Relaxed structures: R-3m RbHoSe2(0001) on P63/mmc MoTe2(0001)

6 cells of RbHoSe2(0001) on 8 of MoTe2(0001), with [1-100] along [11-20]; the film is strained by −2.0% and −2.0% in the plane and +1.0% along its normal. The learned potential PET-MAD placed the film on the substrate, for up to three pairs of terminations. DFT then relaxed up to 6 Å on each side of the interface, with the rest of the substrate held and the rest of the film rigid, and the same atoms of each slab alone.

The interface (18 Ho, 32 Mo, 18 Rb, 36 Se and 64 Te atoms), relaxed in r2SCAN+rVV10:
168
Lattice="7.0916 0 0 0 12.2831 0 0 0 64.8" pbc="T T F"
Te 1.768 1.024 6.557
Te 5.314 1.024 6.557
Te 3.541 4.094 6.557
Te 7.087 4.094 6.557
Te 1.768 7.165 6.557
Te 5.314 7.165 6.557
Te 3.541 10.236 6.557
Te 7.087 10.236 6.557
Mo 3.539 2.048 8.347
Mo 7.085 2.048 8.347
Mo 1.766 5.119 8.347
Mo 5.312 5.119 8.347
Mo 3.539 8.19 8.347
Mo 7.085 8.19 8.347
Mo 1.766 11.26 8.347
Mo 5.312 11.26 8.347
Te 1.767 1.024 10.141
Te 5.313 1.024 10.141
Te 3.54 4.094 10.141
Te 7.086 4.094 10.141
Te 1.767 7.165 10.141
Te 5.313 7.165 10.141
Te 3.54 10.236 10.141
Te 7.086 10.236 10.141
Te 0 2.047 13.618
Te 3.546 2.047 13.618
Te 1.773 5.118 13.618
Te 5.319 5.118 13.618
Te 0 8.189 13.618
Te 3.546 8.189 13.618
Te 1.773 11.259 13.618
Te 5.319 11.259 13.618
Mo 1.773 1.024 15.414
Mo 5.319 1.024 15.414
Mo 0 4.094 15.414
Mo 3.546 4.094 15.414
Mo 1.773 7.165 15.414
Mo 5.319 7.165 15.414
Mo 0 10.236 15.414
Mo 3.546 10.236 15.414
Te 0 2.047 17.209
Te 3.546 2.047 17.209
Te 1.773 5.118 17.209
Te 5.319 5.118 17.209
Te 0 8.189 17.209
Te 3.546 8.189 17.209
Te 1.773 11.259 17.209
Te 5.319 11.259 17.209
Te 1.773 1.024 20.738
Te 5.319 1.024 20.738
Te 0 4.094 20.738
Te 3.546 4.094 20.738
Te 1.773 7.165 20.738
Te 5.319 7.165 20.738
Te 0 10.236 20.738
Te 3.546 10.236 20.738
Mo 0 2.047 22.533
Mo 3.546 2.047 22.533
Mo 1.773 5.118 22.533
Mo 5.319 5.118 22.533
Mo 0 8.189 22.533
Mo 3.546 8.189 22.533
Mo 1.773 11.259 22.533
Mo 5.319 11.259 22.533
Te 1.773 1.024 24.329
Te 5.319 1.024 24.329
Te 0 4.094 24.329
Te 3.546 4.094 24.329
Te 1.773 7.165 24.329
Te 5.319 7.165 24.329
Te 0 10.236 24.329
Te 3.546 10.236 24.329
Te 3.553 2.04 27.799
Te 7.089 2.043 27.812
Te 1.789 5.121 27.804
Te 5.322 5.127 27.789
Te 3.555 8.201 27.805
Te 7.091 8.195 27.817
Te 1.78 11.258 27.826
Te 5.322 11.257 27.815
Mo 1.786 1.036 29.606
Mo 5.307 1.016 29.61
Mo 3.575 4.082 29.594
Mo 7.084 4.109 29.586
Mo 1.791 7.179 29.596
Mo 5.31 7.157 29.607
Mo 3.562 10.232 29.621
Mo 7.087 10.243 29.617
Te 1.794 5.113 31.346
Te 3.55 2.053 31.406
Te 7.085 2.066 31.366
Te 5.327 5.117 31.399
Te 0.001 8.174 31.38
Te 3.549 8.186 31.41
Te 1.78 11.27 31.393
Te 5.325 11.264 31.419
Rb 1.088 1.262 34.798
Rb 0.858 5.398 34.843
Rb 0.999 9.487 34.799
Se 5.693 1.289 36.961
Se 2.159 3.346 37.003
Se 5.648 5.384 37.022
Se 2.155 7.423 37.009
Se 5.68 9.467 36.98
Se 2.179 11.513 37.009
Ho 6.864 11.522 38.542
Ho 3.358 1.29 38.55
Ho 6.856 3.329 38.556
Ho 3.33 5.382 38.582
Ho 6.855 7.431 38.568
Ho 3.352 9.469 38.564
Se 0.976 1.283 40.141
Se 4.508 3.326 40.17
Se 0.958 5.377 40.169
Se 4.506 7.43 40.18
Se 0.971 9.479 40.151
Se 4.518 11.525 40.152
Rb 5.694 1.286 42.571
Rb 2.149 3.333 42.571
Rb 5.694 5.38 42.571
Rb 2.149 7.427 42.571
Rb 5.694 9.475 42.571
Rb 2.149 11.522 42.571
Se 3.33 1.286 44.968
Se 6.876 3.333 44.968
Se 3.33 5.38 44.968
Se 6.876 7.427 44.968
Se 3.33 9.475 44.968
Se 6.876 11.522 44.968
Ho 0.968 1.286 46.56
Ho 4.514 3.333 46.56
Ho 0.968 5.38 46.56
Ho 4.514 7.428 46.56
Ho 0.968 9.475 46.56
Ho 4.514 11.522 46.56
Se 5.694 1.285 48.152
Se 2.148 3.333 48.152
Se 5.694 5.38 48.152
Se 2.148 7.427 48.152
Se 5.694 9.474 48.152
Se 2.148 11.521 48.152
Rb 3.33 1.286 50.549
Rb 6.876 3.333 50.549
Rb 3.33 5.38 50.549
Rb 6.876 7.427 50.549
Rb 3.33 9.475 50.549
Rb 6.876 11.522 50.549
Se 0.966 1.286 52.946
Se 4.512 3.333 52.946
Se 0.966 5.38 52.946
Se 4.512 7.427 52.946
Se 0.966 9.475 52.946
Se 4.512 11.522 52.946
Ho 5.679 1.282 54.557
Ho 2.165 3.33 54.561
Ho 5.679 5.377 54.557
Ho 2.165 7.425 54.561
Ho 5.679 9.471 54.557
Ho 2.165 11.519 54.561
Se 3.352 1.285 56.163
Se 6.86 3.331 56.155
Se 3.352 5.379 56.163
Se 6.86 7.425 56.155
Se 3.352 9.473 56.163
Se 6.86 11.519 56.155
Rb 0.974 1.28 58.298
Rb 0.974 5.374 58.298
Rb 0.974 9.469 58.298

The strained slab of R-3m RbHoSe2(0001) alone (18 Ho, 18 Rb and 36 Se atoms), relaxed in r2SCAN+rVV10:
72
Lattice="7.0916 0 0 0 12.2831 0 0 0 38.4" pbc="T T F"
Rb 0.965 1.284 7.56
Rb 0.965 5.378 7.56
Rb 0.965 9.472 7.56
Se 5.67 1.284 9.628
Se 2.174 3.331 9.641
Se 5.67 5.378 9.628
Se 2.174 7.425 9.641
Se 5.67 9.473 9.628
Se 2.174 11.52 9.641
Ho 3.352 1.284 11.223
Ho 6.857 3.331 11.209
Ho 3.352 5.378 11.223
Ho 6.857 7.425 11.209
Ho 3.352 9.472 11.223
Ho 6.857 11.52 11.209
Se 0.972 1.284 12.786
Se 4.511 3.331 12.802
Se 0.972 5.378 12.786
Se 4.511 7.425 12.802
Se 0.972 9.473 12.786
Se 4.511 11.52 12.802
Rb 5.696 1.283 15.206
Rb 2.15 3.33 15.206
Rb 5.696 5.377 15.206
Rb 2.15 7.425 15.206
Rb 5.696 9.472 15.206
Rb 2.15 11.519 15.206
Se 3.332 1.283 17.603
Se 6.878 3.33 17.603
Se 3.332 5.377 17.603
Se 6.878 7.425 17.603
Se 3.332 9.472 17.603
Se 6.878 11.519 17.603
Ho 0.969 1.283 19.196
Ho 4.515 3.33 19.196
Ho 0.969 5.378 19.196
Ho 4.515 7.425 19.196
Ho 0.969 9.472 19.196
Ho 4.515 11.519 19.196
Se 5.696 1.283 20.788
Se 2.15 3.33 20.788
Se 5.696 5.377 20.788
Se 2.15 7.424 20.788
Se 5.696 9.471 20.788
Se 2.15 11.518 20.788
Rb 3.332 1.283 23.184
Rb 6.878 3.33 23.184
Rb 3.332 5.377 23.184
Rb 6.878 7.425 23.184
Rb 3.332 9.472 23.184
Rb 6.878 11.519 23.184
Se 0.968 1.283 25.581
Se 4.514 3.33 25.581
Se 0.968 5.377 25.581
Se 4.514 7.425 25.581
Se 0.968 9.472 25.581
Se 4.514 11.519 25.581
Ho 5.681 1.279 27.192
Ho 2.167 3.328 27.196
Ho 5.681 5.374 27.192
Ho 2.167 7.422 27.196
Ho 5.681 9.468 27.192
Ho 2.167 11.516 27.196
Se 3.354 1.282 28.798
Se 6.862 3.328 28.791
Se 3.354 5.376 28.798
Se 6.862 7.422 28.791
Se 3.354 9.471 28.798
Se 6.862 11.517 28.791
Rb 0.976 1.277 30.934
Rb 0.976 5.372 30.934
Rb 0.976 9.466 30.934
